Relaxed structures from a DFT study of these cases:
- the reaction N-H* + Si(nPr)(OMe)3 → N-Si(nPr)(OMe)2* + MeOH (Si(nPr)(OMe)3 = trimethoxy(propyl)silane) on amorphous Si3N4 with 4.3 NH2 and 4.3 NH per nm²
- trimethoxy(propyl)silane adsorbed on amorphous Si3N4 with 4.3 NH2 and 4.3 NH per nm²

They can include metastable forms and reference structures, such as a clean host or a free molecule. Learned potentials proposed many of the starting structures, and made any amorphous part.

A slab (C6H44N46O3Si32), relaxed in r2SCAN+rVV10 with the first 39 atoms held:
131
Lattice="10.7284 0 0 0.5929 10.8538 0 0 0 32.5" pbc="T T F"
H 2.188 4.547 6
H 5.754 2.33 6.18
H 10.494 4.26 6.169
H 3.997 7.335 6.398
H 6.981 8.052 6.418
H 3.483 2.948 6.589
H 6.258 10.457 6.727
H 5.228 4.858 6.786
Si 1.007 4.578 6.898
H 1.956 8.568 7.009
H 10.335 1.802 7.178
N 3.734 6.919 7.282
Si 5.192 1.868 7.478
N 3.711 2.662 7.536
N 8.811 6.255 7.483
H 2.967 10.382 7.474
N 5.474 0.144 7.553
H 8.732 0.884 7.606
H 11.187 8.916 7.608
N 0.959 6.191 7.706
Si 7.428 7.49 7.714
N 8.138 0.096 7.828
Si 4.791 5.75 7.882
Si 2.231 7.385 7.867
N 10.335 8.554 8.019
N 1.193 3.546 8.276
Si 10.277 6.88 8.401
N 3.258 10.443 8.433
Si 10.619 2.415 8.501
N 6.178 6.616 8.522
Si 6.696 0.455 8.708
N 6.376 2.136 8.84
Si 2.89 3.427 8.774
Si 9.291 9.658 8.783
Si 8.696 4.95 8.914
N 7.897 8.588 8.904
N 9.094 3.269 8.985
N 3.942 4.813 9.137
N 2.371 7.853 9.543
Si 2.257 0.793 9.616
N 0.535 1.135 9.564
Si 3.486 9.26 9.628
Si 7.496 3.031 9.837
N 9.806 5.957 9.787
N 7.273 4.741 9.889
N 3.078 2.257 9.992
N 4.979 8.624 9.994
Si 6.638 8.917 10.038
Si 6.425 6.201 10.215
N 7.1 10.531 10.347
N 9.64 10.509 10.323
Si 3.92 5.099 10.822
N 3.42 10.557 10.81
Si 10.518 0.265 10.9
Si 1.963 7.068 11.099
N 7.038 7.59 11.095
N 5.014 6.284 11.249
N 2.294 5.347 11.265
Si 10.04 5.739 11.45
N 7.789 2.466 11.457
Si 8.418 10.327 11.523
Si 3.659 2.448 11.613
N 4.638 3.792 11.588
Si 4.703 7.945 11.612
N 0.957 9.682 11.62
N 10.532 4.109 11.836
N 11.11 7.052 11.76
N 3.034 7.993 12.138
N 4.741 1.269 12.241
N 10.479 1.353 12.274
Si 9.432 2.772 12.277
Si 4.378 10.706 12.261
Si 1.472 4.263 12.393
Si 10.632 8.568 12.427
N 8.954 8.853 12.394
Si 6.453 1.773 12.54
H 5.092 4.02 12.466
N 8.729 6.016 12.51
Si 7.909 7.496 12.55
N 2.229 2.696 12.569
N 5.255 9.278 12.585
Si 2.146 9.364 12.833
N 7.376 0.384 12.898
Si 1.273 1.407 13.216
H 8.58 5.316 13.228
N 2.94 10.832 13.321
H 5.817 9.121 13.414
N 6.192 2.864 13.832
H 7.912 10.738 13.777
N 9.001 3.18 13.917
N 0.868 8.798 13.881
N 1.621 4.98 13.954
N 6.974 7.578 14.001
H 1.295 5.932 14.05
H 6.298 6.835 14.138
H 6.916 3.463 14.196
H 8.562 2.409 14.412
H 5.36 2.801 14.395
H 9.852 3.399 14.427
H 0.989 8.096 14.598
H 1.326 4.41 14.735
N 0.817 1.887 14.82
H 7.492 7.718 14.864
H 4.987 0.261 15.18
H 10.797 1.329 15.212
H 1.601 1.825 15.46
H 10.305 10.303 15.514
H 5.666 9.42 15.703
C 5.988 10.439 15.933
O 7.412 10.543 15.893
H 2.132 10.156 16.073
C 10.116 10.365 16.594
O 8.232 8.149 16.661
H 9.572 0.572 16.874
Si 8.404 9.755 16.921
H 5.604 10.724 16.916
H 11.176 8.534 16.99
C 1.873 10.136 17.134
H 8.058 6.183 17.171
C 11.199 9.572 17.339
H 1.341 0.306 17.515
C 8.44 7.108 17.605
H 2.622 9.541 17.661
H 9.505 6.98 17.818
H 10.97 9.536 18.41
H 7.913 7.317 18.537
O 7.951 9.969 18.484
H 6.838 1.132 18.57
C 7.42 0.382 19.117
H 8.453 0.735 19.199
H 7.006 0.283 20.12

A slab (C6H44N46O3Si32), relaxed in r2SCAN+rVV10 with the first 39 atoms held:
131
Lattice="10.7284 0 0 0.5929 10.8538 0 0 0 32.5" pbc="T T F"
H 2.188 4.547 6
H 5.754 2.33 6.18
H 10.494 4.26 6.169
H 3.997 7.335 6.398
H 6.981 8.052 6.418
H 3.483 2.948 6.589
H 6.258 10.457 6.727
H 5.228 4.858 6.786
Si 1.007 4.578 6.898
H 1.956 8.568 7.009
H 10.335 1.802 7.178
N 3.734 6.919 7.282
Si 5.192 1.868 7.478
N 3.711 2.662 7.536
N 8.811 6.255 7.483
H 2.967 10.382 7.474
N 5.474 0.144 7.553
H 8.732 0.884 7.606
H 11.187 8.916 7.608
N 0.959 6.191 7.706
Si 7.428 7.49 7.714
N 8.138 0.096 7.828
Si 4.791 5.75 7.882
Si 2.231 7.385 7.867
N 10.335 8.554 8.019
N 1.193 3.546 8.276
Si 10.277 6.88 8.401
N 3.258 10.443 8.433
Si 10.619 2.415 8.501
N 6.178 6.616 8.522
Si 6.696 0.455 8.708
N 6.376 2.136 8.84
Si 2.89 3.427 8.774
Si 9.291 9.658 8.783
Si 8.696 4.95 8.914
N 7.897 8.588 8.904
N 9.094 3.269 8.985
N 3.942 4.813 9.137
N 2.371 7.853 9.543
Si 2.255 0.795 9.614
N 0.534 1.135 9.56
Si 3.485 9.261 9.636
Si 7.497 3.03 9.834
N 9.807 5.958 9.786
N 7.271 4.74 9.885
N 3.071 2.262 9.998
N 4.98 8.644 10.04
Si 6.644 8.91 10.041
Si 6.423 6.2 10.215
N 7.096 10.528 10.344
N 9.637 10.518 10.319
Si 3.915 5.102 10.82
N 3.408 10.561 10.81
Si 10.516 0.267 10.897
Si 1.961 7.07 11.108
N 7.048 7.581 11.084
N 5.009 6.285 11.241
N 2.29 5.348 11.272
Si 10.035 5.74 11.449
N 7.79 2.463 11.453
Si 8.413 10.335 11.516
Si 3.651 2.447 11.62
N 4.628 3.794 11.595
Si 4.712 7.938 11.647
N 0.95 9.68 11.617
N 10.532 4.111 11.833
N 11.105 7.054 11.768
N 4.736 1.265 12.229
N 3.032 7.991 12.157
N 10.478 1.356 12.268
Si 9.429 2.775 12.272
Si 4.376 10.701 12.254
Si 1.468 4.261 12.398
Si 10.616 8.575 12.425
N 8.936 8.856 12.377
Si 6.448 1.77 12.531
H 5.072 4.054 12.466
N 8.713 6.001 12.5
N 2.225 2.693 12.589
Si 7.899 7.486 12.55
N 5.276 9.275 12.629
Si 2.134 9.365 12.835
N 7.384 0.395 12.899
Si 1.266 1.395 13.221
H 8.609 5.3 13.226
N 2.941 10.826 13.319
H 5.364 9.126 13.63
H 7.771 10.68 13.712
N 6.197 2.821 13.86
N 8.99 3.209 13.902
N 0.846 8.816 13.884
N 1.609 4.972 13.966
N 6.999 7.444 14.017
H 6.839 3.557 14.107
H 1.245 5.909 14.071
H 5.282 2.902 14.269
H 8.485 2.479 14.395
H 9.838 3.387 14.433
H 7.12 6.616 14.579
H 0.961 8.115 14.603
H 7.011 8.265 14.605
H 1.328 4.385 14.74
N 0.758 1.815 14.826
H 10.69 1.274 15.14
H 9.563 10.155 15.303
H 3.621 8.19 15.448
H 1.498 1.714 15.51
H 3.858 1.197 15.557
O 5.136 9.534 15.748
O 7.565 10.096 15.746
H 3.699 2.923 15.91
H 3.101 9.811 15.952
C 3.853 9.034 16.104
C 8.901 10.4 16.136
H 8.4 0.612 16.373
C 3.889 1.943 16.357
H 6.032 2.089 16.403
H 6.014 7.042 16.803
Si 6.317 9.939 16.8
H 3.063 1.733 17.045
H 7.765 7.269 17.003
H 9.2 9.817 17.013
C 5.215 1.91 17.109
H 3.829 8.688 17.143
C 6.793 7.387 17.491
C 5.445 0.586 17.848
H 5.238 2.732 17.831
O 6.58 8.737 17.879
H 6.771 6.769 18.388
H 4.604 0.379 18.522
H 6.322 0.663 18.503

A slab (C6H44N46O3Si32), relaxed in r2SCAN+rVV10 with the first 39 atoms held:
131
Lattice="10.7284 0 0 0.5929 10.8538 0 0 0 32.5" pbc="T T F"
H 2.188 4.547 6
H 5.754 2.33 6.18
H 10.494 4.26 6.169
H 3.997 7.335 6.398
H 6.981 8.052 6.418
H 3.483 2.948 6.589
H 6.258 10.457 6.727
H 5.228 4.858 6.786
Si 1.007 4.578 6.898
H 1.956 8.568 7.009
H 10.335 1.802 7.178
N 3.734 6.919 7.282
Si 5.192 1.868 7.478
N 3.711 2.662 7.536
N 8.811 6.255 7.483
H 2.967 10.382 7.474
N 5.474 0.144 7.553
H 8.732 0.884 7.606
H 11.187 8.916 7.608
N 0.959 6.191 7.706
Si 7.428 7.49 7.714
N 8.138 0.096 7.828
Si 4.791 5.75 7.882
Si 2.231 7.385 7.867
N 10.335 8.554 8.019
N 1.193 3.546 8.276
Si 10.277 6.88 8.401
N 3.258 10.443 8.433
Si 10.619 2.415 8.501
N 6.178 6.616 8.522
Si 6.696 0.455 8.708
N 6.376 2.136 8.84
Si 2.89 3.427 8.774
Si 9.291 9.658 8.783
Si 8.696 4.95 8.914
N 7.897 8.588 8.904
N 9.094 3.269 8.985
N 3.942 4.813 9.137
N 2.371 7.853 9.543
Si 2.255 0.798 9.611
N 0.535 1.137 9.56
Si 3.481 9.262 9.637
Si 7.498 3.03 9.835
N 9.802 5.961 9.787
N 7.273 4.74 9.892
N 3.073 2.262 9.997
N 4.98 8.652 10.041
Si 6.643 8.912 10.039
Si 6.42 6.2 10.217
N 7.098 10.529 10.343
N 9.641 10.52 10.315
Si 3.909 5.099 10.819
N 3.406 10.565 10.808
Si 10.52 0.268 10.898
Si 1.963 7.069 11.109
N 7.029 7.589 11.096
N 5.003 6.283 11.233
N 2.286 5.344 11.272
N 7.79 2.456 11.453
Si 10.033 5.75 11.453
Si 8.419 10.334 11.509
Si 3.645 2.446 11.623
N 4.624 3.793 11.6
Si 4.718 7.937 11.642
N 0.952 9.682 11.62
N 10.526 4.115 11.825
N 11.106 7.059 11.762
N 4.736 1.264 12.231
N 3.038 7.991 12.153
Si 4.373 10.7 12.247
N 10.476 1.359 12.266
Si 9.433 2.776 12.27
Si 1.461 4.255 12.397
Si 10.615 8.575 12.428
N 8.933 8.856 12.369
Si 6.447 1.773 12.53
H 5.064 4.064 12.469
N 8.734 6.03 12.527
N 2.217 2.684 12.586
Si 7.882 7.496 12.566
N 5.278 9.275 12.64
Si 2.134 9.359 12.841
N 7.388 0.396 12.897
Si 1.262 1.383 13.234
H 8.543 5.278 13.181
N 2.95 10.819 13.321
H 5.26 9.154 13.65
H 7.777 10.643 13.681
N 6.212 2.822 13.863
N 8.999 3.226 13.895
N 0.85 8.802 13.879
N 1.596 4.944 13.972
N 6.972 7.371 14.019
H 6.86 3.563 14.082
H 1.196 5.86 14.122
H 5.291 2.953 14.245
H 8.522 2.515 14.438
H 9.825 3.509 14.413
H 6.572 8.14 14.532
H 0.951 8.114 14.61
H 1.392 4.32 14.743
H 7.298 6.67 14.668
N 0.762 1.751 14.848
H 3.921 7.755 14.929
H 10.575 1.385 15.071
H 8.938 0.215 15.183
H 3.682 1.81 15.17
H 1.406 1.401 15.547
H 6.471 0.76 15.603
O 5.093 9.246 15.721
C 3.918 8.426 15.791
H 3.021 9.05 15.76
H 8.018 9.242 15.831
C 3.801 1.948 16.25
H 10.386 9.965 16.24
C 9.563 10.679 16.205
H 4.768 2.421 16.445
C 6.489 0.207 16.552
H 3.013 2.613 16.606
C 8.226 10.04 16.552
H 3.925 7.834 16.708
H 9.196 0.65 16.889
O 3.685 0.71 16.937
Si 5.399 10.37 16.877
H 6.689 0.976 17.311
H 8.281 9.552 17.531
O 5.259 9.56 18.288
H 3.897 0.149 19.573
C 5.232 10.201 19.553
H 6.213 10.617 19.805
H 4.971 9.455 20.304

A slab (C6H44N46O3Si32), relaxed in r2SCAN+rVV10 with the first 39 atoms held:
131
Lattice="10.7284 0 0 0.5929 10.8538 0 0 0 32.5" pbc="T T F"
H 2.188 4.547 6
H 5.754 2.33 6.18
H 10.494 4.26 6.169
H 3.997 7.335 6.398
H 6.981 8.052 6.418
H 3.483 2.948 6.589
H 6.258 10.457 6.727
H 5.228 4.858 6.786
Si 1.007 4.578 6.898
H 1.956 8.568 7.009
H 10.335 1.802 7.178
N 3.734 6.919 7.282
Si 5.192 1.868 7.478
N 3.711 2.662 7.536
N 8.811 6.255 7.483
H 2.967 10.382 7.474
N 5.474 0.144 7.553
H 8.732 0.884 7.606
H 11.187 8.916 7.608
N 0.959 6.191 7.706
Si 7.428 7.49 7.714
N 8.138 0.096 7.828
Si 4.791 5.75 7.882
Si 2.231 7.385 7.867
N 10.335 8.554 8.019
N 1.193 3.546 8.276
Si 10.277 6.88 8.401
N 3.258 10.443 8.433
Si 10.619 2.415 8.501
N 6.178 6.616 8.522
Si 6.696 0.455 8.708
N 6.376 2.136 8.84
Si 2.89 3.427 8.774
Si 9.291 9.658 8.783
Si 8.696 4.95 8.914
N 7.897 8.588 8.904
N 9.094 3.269 8.985
N 3.942 4.813 9.137
N 2.371 7.853 9.543
Si 2.264 0.796 9.615
N 0.542 1.138 9.556
Si 3.485 9.26 9.628
Si 7.496 3.029 9.837
N 9.803 5.959 9.787
N 7.275 4.741 9.895
N 3.075 2.264 10.001
N 4.979 8.625 9.996
Si 6.637 8.917 10.038
Si 6.423 6.2 10.216
N 7.099 10.531 10.343
N 9.642 10.527 10.312
Si 3.916 5.097 10.824
N 3.431 10.56 10.805
Si 10.528 0.265 10.887
Si 1.964 7.069 11.102
N 7.03 7.592 11.101
N 5.011 6.283 11.248
N 2.291 5.346 11.272
N 7.788 2.457 11.457
Si 10.04 5.744 11.451
Si 8.423 10.341 11.506
Si 3.651 2.451 11.626
N 4.632 3.793 11.599
Si 4.704 7.944 11.613
N 0.972 9.678 11.585
N 10.528 4.113 11.835
N 11.11 7.056 11.758
N 3.036 7.995 12.141
N 4.74 1.27 12.243
N 10.486 1.35 12.26
Si 9.439 2.767 12.267
Si 4.38 10.705 12.26
Si 1.467 4.268 12.408
Si 10.637 8.583 12.408
N 8.958 8.865 12.361
Si 6.448 1.773 12.54
H 5.083 4.027 12.477
N 8.733 6.032 12.517
Si 7.915 7.514 12.546
N 2.223 2.699 12.592
N 5.263 9.277 12.588
Si 2.141 9.369 12.828
N 7.384 0.388 12.9
Si 1.27 1.393 13.22
H 8.548 5.312 13.205
N 2.945 10.83 13.311
H 5.791 9.13 13.442
H 7.823 10.651 13.706
N 6.197 2.864 13.835
N 9.011 3.154 13.91
N 0.85 8.833 13.859
N 1.594 4.975 13.973
N 7.031 7.643 14.036
H 1.241 5.908 14.129
H 6.94 3.435 14.207
H 6.305 6.951 14.184
H 8.59 2.362 14.387
H 5.386 2.772 14.424
H 9.867 3.355 14.42
H 0.917 8.168 14.619
N 0.773 1.795 14.835
H 1.39 4.377 14.761
H 7.633 7.649 14.856
H 10.725 1.224 15.15
H 9.69 5.452 15.277
H 9.621 10.029 15.285
H 1.528 1.671 15.501
H 7.513 1.13 15.787
H 7.992 5.341 15.775
H 2.836 6.792 16.041
C 8.996 5.61 16.104
H 8.183 9.525 16.151
C 9.108 10.103 16.25
O 0.86 7.186 16.35
O 8.987 6.987 16.486
C 8.16 0.7 16.557
H 9.055 1.325 16.638
H 2.5 8.435 16.628
C 2.221 7.38 16.723
H 9.281 4.966 16.942
Si 10.287 7.649 17.225
C 9.984 9.476 17.343
H 10.958 9.983 17.376
H 7.63 0.776 17.511
H 2.393 7.048 17.749
H 9.528 9.669 18.324
O 10.547 6.989 18.703
H 8.663 6.502 19.437
C 9.587 7.003 19.744
H 9.343 8.025 20.053
H 10.005 6.474 20.6

A slab (C6H44N46O3Si32), relaxed in r2SCAN+rVV10 with the first 39 atoms held:
131
Lattice="10.7284 0 0 0.5929 10.8538 0 0 0 32.5" pbc="T T F"
H 2.188 4.547 6
H 5.754 2.33 6.18
H 10.494 4.26 6.169
H 3.997 7.335 6.398
H 6.981 8.052 6.418
H 3.483 2.948 6.589
H 6.258 10.457 6.727
H 5.228 4.858 6.786
Si 1.007 4.578 6.898
H 1.956 8.568 7.009
H 10.335 1.802 7.178
N 3.734 6.919 7.282
Si 5.192 1.868 7.478
N 3.711 2.662 7.536
N 8.811 6.255 7.483
H 2.967 10.382 7.474
N 5.474 0.144 7.553
H 8.732 0.884 7.606
H 11.187 8.916 7.608
N 0.959 6.191 7.706
Si 7.428 7.49 7.714
N 8.138 0.096 7.828
Si 4.791 5.75 7.882
Si 2.231 7.385 7.867
N 10.335 8.554 8.019
N 1.193 3.546 8.276
Si 10.277 6.88 8.401
N 3.258 10.443 8.433
Si 10.619 2.415 8.501
N 6.178 6.616 8.522
Si 6.696 0.455 8.708
N 6.376 2.136 8.84
Si 2.89 3.427 8.774
Si 9.291 9.658 8.783
Si 8.696 4.95 8.914
N 7.897 8.588 8.904
N 9.094 3.269 8.985
N 3.942 4.813 9.137
N 2.371 7.853 9.543
Si 2.255 0.796 9.611
N 0.535 1.142 9.566
Si 3.473 9.262 9.639
Si 7.492 3.032 9.841
N 9.796 5.97 9.788
N 7.276 4.75 9.9
N 3.076 2.261 9.995
N 4.975 8.641 9.991
Si 6.624 8.931 10.01
Si 6.406 6.203 10.219
N 7.101 10.534 10.341
N 9.648 10.52 10.302
Si 3.916 5.082 10.823
N 3.397 10.565 10.81
Si 10.523 0.262 10.898
Si 2 7.074 11.112
N 6.937 7.642 11.149
N 4.996 6.273 11.229
N 2.301 5.342 11.28
Si 10.055 5.749 11.447
N 7.773 2.457 11.46
Si 8.433 10.297 11.489
Si 3.641 2.437 11.623
N 4.633 3.777 11.607
Si 4.785 7.947 11.631
N 0.959 9.676 11.615
N 10.527 4.106 11.801
N 0.413 7.043 11.756
N 3.079 8.019 12.141
N 4.719 1.247 12.235
N 10.449 1.349 12.274
Si 9.423 2.783 12.262
N 8.967 8.821 12.31
Si 4.327 10.701 12.275
Si 1.457 4.255 12.39
Si 10.64 8.553 12.413
Si 6.43 1.743 12.527
H 5.048 4.038 12.494
N 8.757 6.041 12.522
N 2.207 2.682 12.575
Si 7.897 7.491 12.568
N 5.219 9.285 12.697
Si 2.133 9.354 12.85
N 7.277 0.287 12.861
H 6.181 9.565 12.863
H 8.51 5.271 13.137
Si 1.24 1.398 13.228
N 2.907 10.833 13.327
H 8.14 10.822 13.778
N 6.232 2.774 13.872
N 8.994 3.259 13.878
N 0.849 8.787 13.874
N 1.568 4.944 13.958
N 6.997 7.426 14.008
H 6.848 3.543 14.083
H 1.276 5.899 14.104
H 6.202 7.988 14.264
H 8.485 2.577 14.427
H 5.375 2.766 14.4
H 9.833 3.501 14.394
H 3.878 6.46 14.447
H 0.992 8.115 14.614
H 1.335 4.354 14.744
N 0.746 1.851 14.824
H 7.371 6.941 14.808
H 5.082 5.357 15.144
H 10.678 1.33 15.17
H 3.782 1.66 15.283
H 4.655 10.009 15.254
C 4.295 6.076 15.38
H 1.492 1.775 15.505
H 3.497 5.573 15.93
O 4.879 7.121 16.157
C 4.74 9.972 16.346
C 3.944 1.648 16.366
H 5.016 1.761 16.543
O 2.489 8.097 16.513
H 1.03 9.558 16.558
H 5.812 10.008 16.577
H 2.361 0.249 16.765
H 3.44 2.518 16.798
Si 4.076 8.335 16.883
C 3.437 0.334 16.951
C 1.425 8.756 17.187
H 0.626 8.034 17.371
H 3.56 0.336 18.038
H 1.747 9.171 18.147
O 4.265 8.271 18.51
H 4.547 6.253 18.922
H 2.878 6.836 19.113
C 3.933 7.101 19.241
H 4.12 7.293 20.297

A slab (C6H44N46O3Si32), relaxed in r2SCAN+rVV10 with the first 39 atoms held:
131
Lattice="10.7284 0 0 0.5929 10.8538 0 0 0 32.5" pbc="T T F"
H 2.188 4.547 6
H 5.754 2.33 6.18
H 10.494 4.26 6.169
H 3.997 7.335 6.398
H 6.981 8.052 6.418
H 3.483 2.948 6.589
H 6.258 10.457 6.727
H 5.228 4.858 6.786
Si 1.007 4.578 6.898
H 1.956 8.568 7.009
H 10.335 1.802 7.178
N 3.734 6.919 7.282
Si 5.192 1.868 7.478
N 3.711 2.662 7.536
N 8.811 6.255 7.483
H 2.967 10.382 7.474
N 5.474 0.144 7.553
H 8.732 0.884 7.606
H 11.187 8.916 7.608
N 0.959 6.191 7.706
Si 7.428 7.49 7.714
N 8.138 0.096 7.828
Si 4.791 5.75 7.882
Si 2.231 7.385 7.867
N 10.335 8.554 8.019
N 1.193 3.546 8.276
Si 10.277 6.88 8.401
N 3.258 10.443 8.433
Si 10.619 2.415 8.501
N 6.178 6.616 8.522
Si 6.696 0.455 8.708
N 6.376 2.136 8.84
Si 2.89 3.427 8.774
Si 9.291 9.658 8.783
Si 8.696 4.95 8.914
N 7.897 8.588 8.904
N 9.094 3.269 8.985
N 3.942 4.813 9.137
N 2.371 7.853 9.543
Si 2.256 0.798 9.611
N 0.537 1.139 9.56
Si 3.479 9.262 9.636
Si 7.496 3.03 9.838
N 9.802 5.961 9.788
N 7.274 4.742 9.893
N 3.074 2.262 9.998
N 4.981 8.657 10.04
Si 6.644 8.913 10.037
Si 6.418 6.2 10.218
N 7.099 10.528 10.345
N 9.642 10.527 10.311
Si 3.913 5.094 10.82
N 3.405 10.563 10.808
Si 10.522 0.268 10.896
Si 1.965 7.065 11.105
N 7.016 7.594 11.104
N 4.999 6.283 11.231
N 2.289 5.341 11.269
N 7.787 2.458 11.456
Si 10.035 5.747 11.454
Si 8.424 10.333 11.507
Si 3.654 2.443 11.621
N 4.632 3.79 11.6
Si 4.718 7.938 11.637
N 0.954 9.679 11.611
N 10.526 4.111 11.826
N 11.111 7.053 11.76
N 4.739 1.254 12.224
N 3.035 7.987 12.15
Si 4.373 10.695 12.247
N 10.48 1.356 12.268
Si 9.43 2.773 12.273
N 8.942 8.852 12.346
Si 1.462 4.258 12.394
Si 10.619 8.572 12.416
Si 6.45 1.763 12.538
H 5.068 4.047 12.477
N 8.739 6.034 12.53
N 2.227 2.692 12.589
Si 7.889 7.5 12.562
N 5.253 9.26 12.675
Si 2.134 9.359 12.834
N 7.396 0.389 12.895
Si 1.266 1.395 13.222
H 8.526 5.276 13.171
N 2.938 10.823 13.313
H 5.063 9.072 13.662
H 7.825 10.657 13.702
N 6.194 2.807 13.865
N 8.988 3.22 13.895
N 0.846 8.807 13.874
N 1.593 4.97 13.963
N 7.008 7.392 14.033
H 6.83 3.541 14.131
H 1.182 5.887 14.076
H 5.299 2.839 14.322
H 8.497 2.499 14.413
H 9.826 3.449 14.422
H 6.553 8.173 14.474
H 3.684 6.903 14.57
H 0.951 8.117 14.604
H 1.343 4.367 14.736
H 7.428 6.798 14.733
N 0.774 1.821 14.829
H 10.699 1.298 15.158
H 3.767 0.542 15.273
H 1.513 1.72 15.515
O 4.434 8.579 15.503
C 4.027 7.205 15.56
H 3.57 3.079 15.75
H 4.869 6.57 15.849
H 5.348 0.512 16.034
H 1.932 9.977 16.013
C 4.275 0.41 16.236
H 3.211 7.072 16.278
H 5.137 3.089 16.567
C 4.069 2.911 16.711
Si 4.507 9.549 16.833
H 1.218 8.796 17.125
C 1.844 9.691 17.065
C 3.822 1.495 17.223
H 2.754 1.368 17.44
H 3.695 3.663 17.41
H 1.344 10.495 17.612
O 3.105 9.429 17.668
O 5.671 9.081 17.873
H 4.33 1.36 18.183
H 5.473 7.066 18.361
C 5.538 8.049 18.838
H 6.423 8.068 19.475
H 4.649 8.2 19.454

A slab (H28N46Si31), relaxed in r2SCAN+rVV10 with the first 39 atoms held:
105
Lattice="10.7284 0 0 0.5929 10.8538 0 0 0 32.5" pbc="T T F"
H 2.188 4.547 6
H 5.754 2.33 6.18
H 10.494 4.26 6.169
H 3.997 7.335 6.398
H 6.981 8.052 6.418
H 3.483 2.948 6.589
H 6.258 10.457 6.727
H 5.228 4.858 6.786
Si 1.007 4.578 6.898
H 1.956 8.568 7.009
H 10.335 1.802 7.178
N 3.734 6.919 7.282
Si 5.192 1.868 7.478
N 3.711 2.662 7.536
N 8.811 6.255 7.483
H 2.967 10.382 7.474
N 5.474 0.144 7.553
H 8.732 0.884 7.606
H 11.187 8.916 7.608
N 0.959 6.191 7.706
Si 7.428 7.49 7.714
N 8.138 0.096 7.828
Si 4.791 5.75 7.882
Si 2.231 7.385 7.867
N 10.335 8.554 8.019
N 1.193 3.546 8.276
Si 10.277 6.88 8.401
N 3.258 10.443 8.433
Si 10.619 2.415 8.501
N 6.178 6.616 8.522
Si 6.696 0.455 8.708
N 6.376 2.136 8.84
Si 2.89 3.427 8.774
Si 9.291 9.658 8.783
Si 8.696 4.95 8.914
N 7.897 8.588 8.904
N 9.094 3.269 8.985
N 3.942 4.813 9.137
N 2.371 7.853 9.543
Si 2.255 0.796 9.612
N 0.534 1.143 9.567
Si 3.473 9.262 9.639
Si 7.491 3.033 9.843
N 9.796 5.969 9.789
N 7.276 4.75 9.899
N 3.076 2.261 9.994
N 4.974 8.641 9.991
Si 6.623 8.93 10.009
Si 6.405 6.203 10.218
N 7.102 10.533 10.34
N 9.649 10.519 10.303
Si 3.915 5.084 10.821
N 3.396 10.565 10.811
Si 10.523 0.264 10.9
Si 2 7.075 11.112
N 6.939 7.64 11.146
N 4.995 6.274 11.227
N 2.299 5.343 11.275
N 7.771 2.461 11.465
Si 10.055 5.75 11.45
Si 8.432 10.297 11.488
Si 3.641 2.437 11.621
N 4.633 3.779 11.609
Si 4.781 7.948 11.631
N 0.957 9.678 11.617
N 10.529 4.11 11.814
N 0.412 7.047 11.758
N 3.077 8.022 12.14
N 4.719 1.245 12.226
N 10.45 1.351 12.277
Si 9.423 2.784 12.27
N 8.963 8.821 12.315
Si 4.326 10.7 12.278
Si 1.464 4.259 12.395
Si 10.638 8.556 12.412
Si 6.425 1.742 12.529
H 5.027 4.054 12.5
N 8.757 6.041 12.525
N 2.209 2.684 12.575
Si 7.895 7.489 12.564
N 5.223 9.286 12.694
Si 2.134 9.356 12.85
H 6.186 9.575 12.833
N 7.274 0.286 12.858
H 8.51 5.27 13.139
Si 1.244 1.399 13.23
N 2.907 10.832 13.327
H 8.151 10.833 13.775
N 6.219 2.74 13.902
N 8.986 3.258 13.882
N 0.844 8.796 13.876
N 1.601 4.964 13.956
N 6.977 7.415 14.002
H 6.791 3.548 14.09
H 1.293 5.918 14.077
H 6.218 8.034 14.237
H 8.451 2.59 14.424
H 5.319 2.766 14.354
H 9.821 3.484 14.412
H 0.942 8.131 14.628
H 1.351 4.387 14.747
N 0.759 1.845 14.831
H 7.4 7.001 14.817
H 10.692 1.32 15.173
H 1.509 1.734 15.504
